Relaxed surfaces of WN39Mo6Ti30 (P-31m)

Miller indices refer to the conventional cell with roughly a = 5.1 Å, c = 32.3 Å. A slab's termination, or an adsorbate's site, needn't be the most stable one. Unless it was free, the lattice is the bulk crystal's, which may come from another functional.

A (0001) slab with Mo6N18Ti6W beyond the crystal's formula (12 Mo, 57 N, 36 Ti and 2 W atoms), relaxed in r2SCAN:
107
Lattice="5.1327 0 0 -2.5664 4.4451 0 0 0 59.6312" pbc="T T F"
N 1.711 0 7.591
N -0.855 1.482 7.591
N 1.711 2.963 7.591
Ti 0 0 8.365
Ti 2.566 1.482 8.358
Ti 0 2.963 8.358
N 3.429 0 9.912
N 0.852 1.475 9.912
N -1.715 2.97 9.912
Mo 1.732 0 11.194
Mo -0.866 1.5 11.194
Mo 1.7 2.945 11.194
N 3.496 0 12.437
N 0.818 1.417 12.437
N -1.748 3.028 12.437
W 0 0 13.652
N 1.639 0 14.896
N -0.819 1.419 14.896
N 1.747 3.026 14.896
Mo 3.393 0 16.134
Mo 0.87 1.506 16.134
Mo -1.697 2.939 16.134
N 1.701 0 17.456
N -0.85 1.473 17.456
N 1.716 2.972 17.456
Ti 0 0 18.807
Ti 2.566 1.482 18.826
Ti 0 2.963 18.826
N 3.423 0 19.964
N 0.855 1.48 19.964
N -1.712 2.965 19.964
Ti 1.709 0 21.182
Ti -0.855 1.48 21.182
Ti 1.712 2.965 21.182
N 0 0 22.44
N 2.566 1.482 22.439
N 0 2.963 22.439
Ti 3.422 0 23.684
Ti 0.855 1.481 23.684
Ti -1.711 2.964 23.684
N 1.71 0 24.895
N -0.855 1.481 24.895
N 1.711 2.964 24.895
Ti 0 0 26.118
Ti 2.566 1.482 26.115
Ti 0 2.963 26.115
N 3.422 0 27.357
N 0.855 1.481 27.357
N -1.711 2.964 27.357
Ti 1.713 0 28.595
Ti -0.856 1.483 28.595
Ti 1.71 2.962 28.595
N 0 0 29.816
N 2.566 1.482 29.816
N 0 2.963 29.816
Ti 3.42 0 31.036
Ti 0.856 1.483 31.036
Ti -1.71 2.962 31.036
N 1.711 0 32.274
N -0.855 1.481 32.274
N 1.711 2.964 32.274
Ti 0 0 33.513
Ti 2.566 1.482 33.516
Ti 0 2.963 33.516
N 3.423 0 34.736
N 0.855 1.481 34.736
N -1.711 2.964 34.736
Ti 1.711 0 35.947
Ti -0.855 1.481 35.947
Ti 1.711 2.964 35.947
N 0 0 37.191
N 2.566 1.482 37.192
N 0 2.963 37.192
Ti 3.423 0 38.45
Ti 0.855 1.48 38.45
Ti -1.712 2.965 38.45
N 1.71 0 39.667
N -0.855 1.48 39.667
N 1.712 2.965 39.667
Ti 0 0 40.824
Ti 2.566 1.482 40.805
Ti 0 2.963 40.805
N 3.432 0 42.175
N 0.85 1.473 42.175
N -1.716 2.972 42.175
Mo 1.739 0 43.497
Mo -0.87 1.506 43.497
Mo 1.697 2.939 43.497
N 3.494 0 44.735
N 0.819 1.419 44.735
N -1.747 3.026 44.735
W 0 0 45.98
N 1.637 0 47.194
N -0.818 1.417 47.194
N 1.748 3.028 47.194
Mo 3.4 0 48.437
Mo 0.866 1.5 48.437
Mo -1.7 2.945 48.437
N 1.703 0 49.719
N -0.852 1.475 49.719
N 1.715 2.97 49.719
Ti 0 0 51.266
Ti 2.566 1.482 51.273
Ti 0 2.963 51.273
N 3.422 0 52.04
N 0.855 1.482 52.04
N -1.711 2.963 52.04

A (0001) slab with N2 beyond the crystal's formula (12 Mo, 80 N, 60 Ti and 2 W atoms), relaxed in r2SCAN:
154
Lattice="5.1327 0 0 0 8.8902 0 0 0 49.4911" pbc="T T F"
N 2.59 4.445 7.053
W 2.583 4.445 8.732
N 1.735 2.99 9.8
N 4.241 4.445 9.845
N 1.735 5.901 9.8
N 1.715 0 9.935
N 4.281 1.488 9.951
N 4.281 7.403 9.951
Mo 0.844 1.458 10.998
Mo 0.844 7.434 10.998
Mo 3.441 0 11.068
Mo 3.437 2.929 11.106
Mo 0.826 4.446 11.077
Mo 3.437 5.962 11.106
N 1.725 0 12.427
N 4.299 1.463 12.442
N 1.692 2.946 12.375
N 4.253 4.446 12.404
N 1.692 5.945 12.374
N 4.299 7.428 12.442
Ti 5.127 0.001 13.74
Ti 2.557 1.473 13.736
Ti 0.01 2.958 13.738
Ti 2.567 4.446 13.722
Ti 0.01 5.933 13.738
Ti 2.557 7.419 13.736
N 3.42 0.001 14.899
N 0.857 1.484 14.899
N 3.418 2.966 14.885
N 0.858 4.446 14.887
N 3.418 5.926 14.885
N 0.857 7.407 14.899
Ti 1.707 0.001 16.119
Ti 4.277 1.483 16.118
Ti 1.708 2.97 16.119
Ti 4.28 4.446 16.112
Ti 1.708 5.921 16.119
Ti 4.277 7.408 16.118
N 5.131 0.001 17.373
N 2.566 1.483 17.37
N 5.132 2.964 17.371
N 2.566 4.446 17.37
N 5.132 5.927 17.371
N 2.566 7.408 17.37
Ti 3.421 0.001 18.615
Ti 0.855 1.482 18.612
Ti 3.423 2.965 18.61
Ti 0.853 4.446 18.614
Ti 3.423 5.926 18.61
Ti 0.855 7.409 18.612
N 1.71 0 19.824
N 4.277 1.482 19.825
N 1.711 2.963 19.824
N 4.277 4.445 19.825
N 1.711 5.927 19.824
N 4.277 7.409 19.825
Ti 0.001 0 21.047
Ti 2.565 1.482 21.048
Ti 5.132 2.964 21.046
Ti 2.567 4.445 21.045
Ti 5.132 5.927 21.046
Ti 2.565 7.409 21.048
N 3.422 0 22.287
N 0.855 1.482 22.287
N 3.422 2.964 22.287
N 0.856 4.445 22.286
N 3.422 5.927 22.287
N 0.855 7.409 22.287
Ti 1.711 0 23.526
Ti 4.278 1.482 23.525
Ti 1.711 2.963 23.525
Ti 4.278 4.445 23.525
Ti 1.711 5.927 23.525
Ti 4.278 7.409 23.525
N 0 0 24.746
N 2.566 1.482 24.745
N 0 2.963 24.746
N 2.566 4.445 24.745
N 0 5.927 24.746
N 2.566 7.408 24.745
Ti 3.421 0 25.966
Ti 0.855 1.482 25.966
Ti 3.421 2.963 25.966
Ti 0.855 4.445 25.965
Ti 3.421 5.927 25.966
Ti 0.855 7.408 25.966
N 1.711 0 27.205
N 4.278 1.481 27.204
N 1.711 2.963 27.204
N 4.277 4.445 27.204
N 1.711 5.927 27.204
N 4.278 7.408 27.204
Ti 5.132 0 28.446
Ti 2.567 1.481 28.445
Ti 0.001 2.963 28.443
Ti 2.565 4.445 28.444
Ti 0.001 5.926 28.443
Ti 2.567 7.408 28.445
N 3.422 0 29.666
N 0.855 1.482 29.667
N 3.422 2.963 29.666
N 0.856 4.445 29.667
N 3.422 5.927 29.666
N 0.855 7.408 29.667
Ti 1.713 -0.001 30.877
Ti 4.276 1.48 30.881
Ti 1.711 2.963 30.879
Ti 4.278 4.445 30.876
Ti 1.711 5.926 30.879
Ti 4.276 7.409 30.881
N 0 -0.001 32.121
N 2.567 1.481 32.12
N 0.001 2.962 32.121
N 2.569 4.445 32.118
N 0.001 5.927 32.121
N 2.567 7.408 32.12
Ti 3.419 -0.001 33.38
Ti 0.858 1.475 33.372
Ti 3.422 2.962 33.373
Ti 0.859 4.445 33.372
Ti 3.423 5.927 33.373
Ti 0.858 7.414 33.372
N 1.709 -0.001 34.605
N 4.281 1.48 34.606
N 1.71 2.961 34.592
N 4.279 4.444 34.592
N 1.71 5.928 34.592
N 4.281 7.409 34.606
Ti 5.132 -0.001 35.77
Ti 2.556 1.487 35.753
Ti 0.01 2.972 35.755
Ti 2.573 4.444 35.751
Ti 0.01 5.916 35.755
Ti 2.556 7.402 35.753
N 3.4 2.982 37.049
N 3.4 5.907 37.049
N 3.446 -0.001 37.087
N 0.874 1.499 37.117
N 0.841 4.445 37.064
N 0.874 7.39 37.117
Mo 1.74 0 38.414
Mo 4.262 1.516 38.385
Mo 4.258 4.445 38.423
Mo 4.263 7.373 38.385
Mo 1.723 2.987 38.493
Mo 1.723 5.902 38.493
N 3.418 2.957 39.54
N 3.418 5.932 39.54
N 3.458 0 39.646
N 0.851 4.445 39.556
N 0.832 1.455 39.691
N 0.832 7.434 39.691
W 5.116 0 40.759
N 5.109 0 42.438

A (0001) slab (12 Mo, 78 N, 60 Ti and 2 W atoms), relaxed in r2SCAN:
152
Lattice="5.1327 0 0 0 8.8902 0 0 0 49.4911" pbc="T T F"
N 0.047 0 7.083
W 0.001 0 8.762
N 4.281 1.483 9.817
N 4.281 7.408 9.817
N 1.66 0 9.853
N 1.711 2.994 9.959
N 1.711 5.897 9.959
Mo 3.387 2.924 11.036
Mo 0.946 4.445 11.046
Mo 3.387 5.966 11.036
Mo 3.388 0 11.083
Mo 0.853 1.521 11.112
Mo 0.853 7.37 11.112
N 4.291 4.445 12.298
N 1.681 0 12.407
N 4.262 1.471 12.397
N 4.262 7.42 12.397
N 1.72 2.969 12.457
N 1.72 5.921 12.457
Ti 5.124 2.974 13.723
Ti 2.573 4.445 13.723
Ti 5.124 5.916 13.723
Ti 0.002 0 13.75
Ti 2.572 1.48 13.756
Ti 2.572 7.41 13.756
N 3.42 0 14.904
N 0.849 1.486 14.891
N 3.426 2.967 14.889
N 0.854 4.445 14.884
N 3.426 5.923 14.889
N 0.849 7.404 14.891
Ti 1.709 0 16.123
Ti 4.272 1.481 16.116
Ti 1.713 2.964 16.108
Ti 4.271 4.445 16.119
Ti 1.713 5.927 16.108
Ti 4.272 7.409 16.116
N 5.131 0 17.372
N 2.564 1.483 17.371
N 5.132 2.965 17.367
N 2.565 4.445 17.37
N 5.132 5.926 17.367
N 2.564 7.407 17.371
Ti 3.421 0 18.613
Ti 0.855 1.485 18.613
Ti 3.419 2.963 18.613
Ti 0.856 4.445 18.61
Ti 3.419 5.927 18.613
Ti 0.855 7.405 18.613
N 1.709 0 19.825
N 4.276 1.482 19.824
N 1.71 2.964 19.825
N 4.277 4.445 19.823
N 1.71 5.927 19.825
N 4.276 7.408 19.824
Ti 5.131 0 21.046
Ti 2.566 1.482 21.046
Ti 5.132 2.962 21.047
Ti 2.564 4.445 21.045
Ti 5.132 5.928 21.047
Ti 2.566 7.408 21.046
N 3.422 0 22.287
N 0.855 1.482 22.287
N 3.421 2.964 22.287
N 0.855 4.445 22.287
N 3.421 5.926 22.287
N 0.855 7.408 22.287
Ti 1.712 0 23.523
Ti 4.277 1.481 23.526
Ti 1.711 2.964 23.526
Ti 4.278 4.445 23.524
Ti 1.711 5.926 23.526
Ti 4.277 7.409 23.526
N 0 0 24.745
N 2.566 1.481 24.746
N 0 2.964 24.745
N 2.566 4.445 24.746
N 0 5.926 24.745
N 2.566 7.409 24.746
Ti 3.421 0 25.967
Ti 0.855 1.481 25.965
Ti 3.422 2.964 25.965
Ti 0.854 4.445 25.968
Ti 3.422 5.927 25.965
Ti 0.855 7.409 25.965
N 1.711 0 27.204
N 4.278 1.481 27.204
N 1.712 2.963 27.204
N 4.277 4.445 27.204
N 1.712 5.927 27.204
N 4.278 7.409 27.204
Ti 0.002 0 28.446
Ti 2.567 1.483 28.444
Ti 0 2.963 28.445
Ti 2.568 4.445 28.445
Ti 0 5.927 28.445
Ti 2.567 7.408 28.444
N 3.422 0 29.668
N 0.856 1.482 29.666
N 3.423 2.963 29.667
N 0.857 4.445 29.666
N 3.423 5.927 29.667
N 0.856 7.409 29.666
Ti 1.71 0 30.881
Ti 4.28 1.482 30.878
Ti 1.712 2.96 30.878
Ti 4.278 4.445 30.878
Ti 1.712 5.93 30.878
Ti 4.28 7.408 30.878
N 0.001 0 32.121
N 2.568 1.48 32.124
N 0.003 2.962 32.12
N 2.569 4.445 32.119
N 0.003 5.928 32.12
N 2.568 7.41 32.124
Ti 3.428 0 33.372
Ti 0.854 1.482 33.383
Ti 3.427 2.964 33.375
Ti 0.858 4.445 33.368
Ti 3.427 5.926 33.375
Ti 0.854 7.409 33.383
N 1.712 0 34.607
N 4.273 1.478 34.602
N 1.717 2.959 34.6
N 4.279 4.445 34.587
N 1.717 5.932 34.6
N 4.273 7.412 34.602
Ti 5.127 2.965 35.735
Ti 2.565 4.445 35.741
Ti 5.127 5.925 35.735
Ti 5.126 0 35.768
Ti 2.575 1.471 35.768
Ti 2.575 7.419 35.768
N 0.846 1.476 37.034
N 0.846 7.414 37.034
N 3.437 2.974 37.094
N 0.886 4.445 37.084
N 3.437 5.916 37.094
N 3.408 0 37.193
Mo 1.62 0 38.446
Mo 1.713 2.925 38.379
Mo 4.311 4.445 38.408
Mo 1.713 5.966 38.379
Mo 4.312 1.521 38.455
Mo 4.312 7.369 38.455
N 0.855 1.451 39.532
N 0.855 7.439 39.532
N 0.906 4.445 39.638
N 3.418 2.963 39.674
N 3.418 5.928 39.674
W 2.565 4.445 40.73
N 2.52 4.445 42.408

A (0001) slab with Mo6N37Ti30W beyond the crystal's formula (24 Mo, 154 N, 120 Ti and 4 W atoms), relaxed in r2SCAN:
302
Lattice="5.1327 0 0 0 8.8902 0 0 0 79.3319" pbc="T T F"
W 0.035 0 7.787
N 1.754 0 8.498
N 4.318 1.528 8.533
N 4.318 7.362 8.533
N 1.731 2.994 8.736
N 1.731 5.896 8.736
Mo 3.392 2.922 9.826
Mo 3.392 5.968 9.826
Mo 3.398 0 9.854
Mo 0.882 1.578 9.898
Mo 0.946 4.445 9.855
Mo 0.882 7.312 9.898
N 4.286 4.445 11.088
N 1.665 0 11.177
N 4.271 1.463 11.177
N 4.271 7.427 11.177
N 1.731 2.997 11.251
N 1.731 5.893 11.251
Ti 5.124 0 12.514
Ti 2.572 1.472 12.503
Ti 5.126 2.96 12.496
Ti 2.579 4.445 12.509
Ti 5.126 5.93 12.496
Ti 2.572 7.418 12.503
N 3.419 0 13.679
N 0.853 1.483 13.665
N 3.424 2.966 13.668
N 0.849 4.445 13.659
N 3.424 5.925 13.668
N 0.853 7.407 13.665
Ti 1.707 0 14.893
Ti 4.269 1.486 14.889
Ti 1.714 2.962 14.888
Ti 4.276 4.445 14.904
Ti 1.714 5.928 14.888
Ti 4.269 7.404 14.889
N 5.131 0 16.143
N 2.563 1.481 16.145
N 5.132 2.963 16.14
N 2.566 4.445 16.143
N 5.132 5.927 16.14
N 2.563 7.41 16.145
Ti 3.422 0 17.383
Ti 0.854 1.486 17.386
Ti 3.419 2.962 17.385
Ti 0.856 4.445 17.383
Ti 3.419 5.928 17.385
Ti 0.854 7.404 17.386
N 1.709 0 18.597
N 4.276 1.482 18.597
N 1.71 2.964 18.599
N 4.276 4.445 18.598
N 1.71 5.926 18.599
N 4.276 7.408 18.597
Ti 5.128 0 19.82
Ti 2.566 1.482 19.819
Ti 0 2.961 19.821
Ti 2.563 4.445 19.818
Ti 0 5.929 19.821
Ti 2.566 7.408 19.819
N 3.421 0 21.061
N 0.855 1.482 21.06
N 3.421 2.964 21.06
N 0.855 4.445 21.059
N 3.421 5.926 21.06
N 0.855 7.409 21.06
Ti 1.711 0 22.294
Ti 4.276 1.482 22.299
Ti 1.711 2.964 22.298
Ti 4.278 4.445 22.297
Ti 1.711 5.926 22.298
Ti 4.276 7.408 22.299
N 0 0 23.518
N 2.565 1.481 23.518
N 0 2.963 23.518
N 2.566 4.445 23.519
N 0 5.927 23.518
N 2.565 7.409 23.518
Ti 3.42 0 24.739
Ti 0.855 1.482 24.738
Ti 3.422 2.963 24.738
Ti 0.853 4.445 24.739
Ti 3.422 5.927 24.738
Ti 0.855 7.408 24.738
N 1.711 0 25.977
N 4.277 1.482 25.976
N 1.711 2.963 25.976
N 4.277 4.445 25.977
N 1.711 5.927 25.976
N 4.277 7.408 25.976
Ti 0.001 0 27.216
Ti 2.567 1.482 27.218
Ti 0 2.963 27.218
Ti 2.567 4.445 27.216
Ti 0 5.927 27.218
Ti 2.567 7.408 27.218
N 3.423 0 28.439
N 0.855 1.481 28.439
N 3.422 2.964 28.439
N 0.856 4.445 28.438
N 3.422 5.927 28.439
N 0.855 7.409 28.439
Ti 1.711 0 29.649
Ti 4.277 1.482 29.649
Ti 1.711 2.964 29.649
Ti 4.277 4.445 29.649
Ti 1.711 5.926 29.649
Ti 4.277 7.408 29.649
N 0.001 0 30.893
N 2.567 1.482 30.894
N 0.001 2.963 30.894
N 2.567 4.445 30.893
N 0.001 5.927 30.894
N 2.567 7.408 30.894
Ti 3.424 0 32.152
Ti 0.856 1.48 32.152
Ti 3.422 2.965 32.152
Ti 0.858 4.445 32.152
Ti 3.422 5.925 32.152
Ti 0.856 7.41 32.152
N 1.711 0 33.369
N 4.279 1.481 33.369
N 1.712 2.964 33.369
N 4.277 4.445 33.369
N 1.712 5.926 33.369
N 4.279 7.409 33.369
Ti 0.001 0 34.526
Ti 2.567 1.481 34.508
Ti 0.001 2.964 34.508
Ti 2.568 4.445 34.526
Ti 0.001 5.927 34.508
Ti 2.567 7.409 34.508
N 3.433 0 35.876
N 0.851 1.472 35.876
N 3.417 2.973 35.876
N 0.867 4.445 35.876
N 3.417 5.918 35.876
N 0.851 7.418 35.876
Mo 1.742 0 37.2
Mo 4.263 1.508 37.2
Mo 1.696 2.937 37.2
Mo 4.308 4.445 37.2
Mo 1.696 5.953 37.2
Mo 4.263 7.382 37.2
N 3.49 0 38.439
N 0.822 1.423 38.438
N 3.388 3.022 38.438
N 0.924 4.445 38.439
N 3.388 5.868 38.438
N 0.822 7.467 38.438
W 0 0 39.666
W 2.566 4.445 39.666
N 1.643 0 40.893
N 4.311 1.423 40.894
N 1.744 3.022 40.894
N 4.209 4.445 40.893
N 1.744 5.868 40.894
N 4.311 7.467 40.894
Mo 3.391 0 42.132
Mo 0.87 1.508 42.132
Mo 3.436 2.937 42.132
Mo 0.825 4.445 42.132
Mo 3.436 5.953 42.132
Mo 0.87 7.382 42.132
N 1.7 0 43.456
N 4.282 1.472 43.456
N 1.715 2.973 43.456
N 4.266 4.445 43.456
N 1.715 5.918 43.456
N 4.282 7.418 43.456
Ti 5.132 0 44.806
Ti 2.565 1.481 44.824
Ti 5.132 2.964 44.824
Ti 2.565 4.445 44.806
Ti 5.132 5.927 44.824
Ti 2.565 7.409 44.824
N 3.422 0 45.963
N 0.854 1.481 45.963
N 3.42 2.964 45.963
N 0.856 4.445 45.963
N 3.42 5.926 45.963
N 0.854 7.409 45.963
Ti 1.708 0 47.18
Ti 4.277 1.48 47.18
Ti 1.711 2.965 47.18
Ti 4.275 4.445 47.18
Ti 1.711 5.925 47.18
Ti 4.277 7.41 47.18
N 5.132 0 48.439
N 2.566 1.482 48.438
N 5.132 2.963 48.438
N 2.566 4.445 48.439
N 5.132 5.927 48.438
N 2.566 7.408 48.438
Ti 3.422 0 49.683
Ti 0.855 1.482 49.683
Ti 3.422 2.964 49.683
Ti 0.856 4.445 49.683
Ti 3.422 5.926 49.683
Ti 0.855 7.408 49.683
N 1.71 0 50.893
N 4.277 1.481 50.893
N 1.711 2.964 50.893
N 4.277 4.445 50.894
N 1.711 5.927 50.893
N 4.277 7.409 50.893
Ti 5.132 0 52.116
Ti 2.566 1.482 52.114
Ti 0 2.963 52.114
Ti 2.566 4.445 52.116
Ti 0 5.927 52.114
Ti 2.566 7.408 52.114
N 3.422 0 53.355
N 0.856 1.482 53.356
N 3.422 2.963 53.356
N 0.856 4.445 53.355
N 3.422 5.927 53.356
N 0.856 7.408 53.356
Ti 1.713 0 54.593
Ti 4.277 1.482 54.594
Ti 1.711 2.963 54.594
Ti 4.279 4.445 54.593
Ti 1.711 5.927 54.594
Ti 4.277 7.408 54.594
N 0 0 55.813
N 2.567 1.481 55.814
N 0 2.963 55.814
N 2.567 4.445 55.813
N 0 5.927 55.814
N 2.567 7.409 55.814
Ti 3.422 0 57.037
Ti 0.856 1.482 57.033
Ti 3.422 2.964 57.033
Ti 0.855 4.445 57.035
Ti 3.422 5.926 57.033
Ti 0.856 7.408 57.033
N 1.712 0 58.271
N 4.278 1.482 58.272
N 1.712 2.964 58.272
N 4.278 4.445 58.272
N 1.712 5.926 58.272
N 4.278 7.409 58.272
Ti 0.005 0 59.512
Ti 2.567 1.482 59.513
Ti 0 2.961 59.511
Ti 2.57 4.445 59.514
Ti 0 5.929 59.511
Ti 2.567 7.408 59.513
N 3.424 0 60.735
N 0.857 1.482 60.735
N 3.423 2.964 60.733
N 0.856 4.445 60.734
N 3.423 5.926 60.733
N 0.857 7.408 60.735
Ti 1.711 0 61.949
Ti 4.278 1.486 61.946
Ti 1.714 2.962 61.947
Ti 4.277 4.445 61.949
Ti 1.714 5.928 61.947
Ti 4.278 7.404 61.946
N 0.002 0 63.189
N 2.57 1.481 63.187
N 0.001 2.963 63.192
N 2.567 4.445 63.189
N 0.001 5.927 63.192
N 2.57 7.41 63.187
Ti 3.426 0 64.439
Ti 0.864 1.486 64.443
Ti 3.419 2.962 64.444
Ti 0.857 4.445 64.428
Ti 3.419 5.928 64.444
Ti 0.864 7.404 64.443
N 1.714 0 65.652
N 4.279 1.483 65.667
N 1.709 2.966 65.664
N 4.284 4.445 65.673
N 1.709 5.925 65.664
N 4.279 7.407 65.667
Ti 0.009 0 66.818
Ti 2.561 1.472 66.829
Ti 0.007 2.96 66.836
Ti 2.554 4.445 66.823
Ti 0.007 5.93 66.836
Ti 2.561 7.418 66.829
N 3.401 2.997 68.081
N 3.401 5.893 68.081
N 3.467 0 68.155
N 0.862 1.463 68.155
N 0.846 4.445 68.244
N 0.862 7.427 68.155
Mo 4.251 1.578 69.434
Mo 4.251 7.312 69.434
Mo 1.734 0 69.478
Mo 1.741 2.922 69.506
Mo 4.187 4.445 69.477
Mo 1.741 5.968 69.506
N 3.402 2.994 70.595
N 3.402 5.896 70.595
N 3.379 0 70.834
N 0.815 1.528 70.799
N 0.815 7.362 70.799
W 5.097 0 71.545
